Relaxed structures: F-43m GaSb(110) on I41/amd ZrSiO4(100)

3 cells of GaSb(110) on 2 of ZrSiO4(100), with [001] along [001]; the film is strained by +1.9% and −2.0% in the plane and +0.5% along its normal. The learned potential PET-MAD placed the film on the substrate, for up to three pairs of terminations. DFT then relaxed up to 6 Å on each side of the interface, with the rest of the substrate held and the rest of the film rigid, and the same atoms of each slab alone.

The strained slab of F-43m GaSb(110) alone (33 Ga and 33 Sb atoms), relaxed in r2SCAN+rVV10:
66
Lattice="5.9897 0 0 0 13.211 0 0 0 35.84" pbc="T T F"
Sb 4.835 4.378 6.796
Sb 4.833 8.78 6.798
Sb 4.832 13.185 6.798
Ga 3.576 2.178 7.553
Ga 3.576 6.578 7.554
Ga 3.576 10.983 7.554
Ga 0.096 4.379 9.155
Ga 0.097 8.783 9.156
Ga 0.097 13.187 9.155
Sb 1.599 2.178 9.268
Sb 1.598 6.581 9.268
Sb 1.598 10.985 9.268
Ga 3.137 2.175 11.43
Sb 4.627 4.377 11.386
Ga 3.136 6.579 11.43
Sb 4.627 8.78 11.386
Ga 3.137 10.982 11.43
Sb 4.627 13.184 11.386
Sb 1.612 2.17 13.578
Ga 0.128 4.373 13.578
Sb 1.612 6.574 13.578
Ga 0.128 8.777 13.578
Sb 1.612 10.977 13.578
Ga 0.128 13.18 13.578
Ga 3.123 2.171 15.75
Sb 4.607 4.372 15.749
Ga 3.123 6.575 15.75
Sb 4.607 8.776 15.749
Ga 3.123 10.978 15.75
Sb 4.607 13.179 15.749
Sb 1.612 2.17 17.921
Ga 0.128 4.373 17.921
Sb 1.612 6.574 17.921
Ga 0.128 8.777 17.921
Sb 1.612 10.977 17.921
Ga 0.128 13.18 17.921
Ga 3.123 2.171 20.092
Sb 4.607 4.372 20.092
Ga 3.123 6.575 20.092
Sb 4.607 8.776 20.092
Ga 3.123 10.978 20.092
Sb 4.607 13.179 20.092
Sb 1.612 2.17 22.264
Ga 0.128 4.373 22.264
Sb 1.612 6.574 22.264
Ga 0.128 8.777 22.264
Sb 1.612 10.977 22.264
Ga 0.128 13.18 22.264
Ga 3.138 2.178 24.418
Ga 3.138 6.581 24.418
Ga 3.138 10.985 24.418
Sb 4.63 4.379 24.454
Sb 4.63 8.783 24.454
Sb 4.63 13.187 24.454
Sb 1.598 2.184 26.571
Sb 1.598 6.588 26.571
Sb 1.598 10.991 26.571
Ga 0.101 4.387 26.698
Ga 0.101 8.791 26.698
Ga 0.101 13.194 26.698
Ga 3.575 2.178 28.286
Ga 3.575 6.582 28.286
Ga 3.575 10.986 28.286
Sb 4.828 4.38 29.047
Sb 4.828 8.784 29.047
Sb 4.828 13.188 29.047
